Relaxed point defects in InPd3Sc4 (Im-3m)

Each is one defect in a periodic cell, named by the atoms that it adds and removes. Nearby atoms may have rearranged, and its site needn't be the most stable one. Unless it was free, the lattice is the bulk crystal's, which may come from another functional.

One In vacancy (In5Pd18Sc24), relaxed in r2SCAN:
47
Lattice="-6.7223 0 6.7223 3.3611 -10.0834 3.3611 13.4446 -20.1669 13.4446" pbc="T T T"
Sc 1.681 -5.042 1.681
Pd -0.02 -3.345 3.304
Pd 3.361 -6.654 3.361
Pd -3.361 0 3.361
Sc 4.973 -11.689 4.973
Sc 1.763 -8.484 4.96
Sc 4.973 -8.478 4.973
Sc -1.681 -5.042 5.042
Sc 1.668 -5.053 5.055
In 6.722 -13.429 6.722
Pd 6.722 -10.083 6.722
In 0 -6.803 6.722
Pd -3.418 -3.345 6.702
Pd 3.379 -10.083 6.809
Sc 8.403 -15.125 8.403
Sc 1.681 -11.754 8.403
Sc 5.051 -11.759 8.393
Sc 1.681 -8.412 8.403
Sc -1.668 -5.053 8.39
Sc -1.763 -8.484 8.485
Pd 6.702 -16.821 10.027
In 10.083 -16.821 10.083
Pd 3.361 -13.414 10.083
Pd 6.779 -13.429 10.104
Pd 0.086 -10.083 10.102
In 3.361 -10.083 10.083
Sc 11.833 -21.773 11.833
Sc 11.833 -18.561 11.833
Sc 8.413 -18.491 11.754
Sc 5.042 -15.125 11.764
Sc 1.671 -11.759 11.774
Pd 13.445 -23.597 13.445
Pd 9.997 -20.167 13.426
Pd 3.304 -16.821 13.424
Pd 6.722 -16.837 13.445
Pd 3.381 -13.429 13.501
Sc 11.846 -21.766 15.043
Sc 11.751 -25.197 15.138
Sc 8.403 -21.838 15.125
Sc 5.032 -18.491 15.135
Sc 8.403 -18.496 15.125
Pd 6.704 -20.167 16.719
Pd 13.501 -26.905 16.826
In 10.083 -23.448 16.806
Sc 8.416 -25.197 18.473
Sc 8.321 -21.766 18.569
Pd 10.104 -26.905 20.224
